Relaxed crystal structures

Bi2OTe2 (R-3m), relaxed in r2SCAN+rVV10:
{"group": "R-3m", "cell": {"a": 4.07, "c": 29.07}, "sites": [["O", "3a", 0, 0, 0], ["Bi", "6c", 0, 0, 0.3794], ["Te", "6c", 0, 0, 0.2237]]}

SrBi2Po4 (R-3m), relaxed in r2SCAN+rVV10:
{"group": "R-3m", "cell": {"a": 4.584, "c": 43.635}, "sites": [["Sr", "3a", 0, 0, 0], ["Bi", "6c", 0, 0, 0.4284], ["Po", "6c", 0, 0, 0.1346], ["Po", "6c", 0, 0, 0.2855]]}

KSrBi (P63/mmc), relaxed in r2SCAN+rVV10:
{"group": "P6_3/mmc", "cell": {"a": 5.894, "c": 7.25}, "sites": [["K", "2a", 0, 0, 0], ["Sr", "2d", "1/3", "2/3", 0.75], ["Bi", "2c", "1/3", "2/3", 0.25]]}

NaSrBi (P63/mmc), relaxed in r2SCAN+rVV10:
{"group": "P6_3/mmc", "cell": {"a": 5.722, "c": 6.985}, "sites": [["Na", "2a", 0, 0, 0], ["Sr", "2d", "1/3", "2/3", 0.75], ["Bi", "2c", "1/3", "2/3", 0.25]]}

Na4SrBi2 (R-3m), relaxed in r2SCAN+rVV10:
{"group": "R-3m", "cell": {"a": 5.325, "c": 26.471}, "sites": [["Sr", "3a", 0, 0, 0], ["Bi", "6c", 0, 0, 0.2593], ["Na", "6c", 0, 0, 0.4076], ["Na", "6c", 0, 0, 0.1374]]}
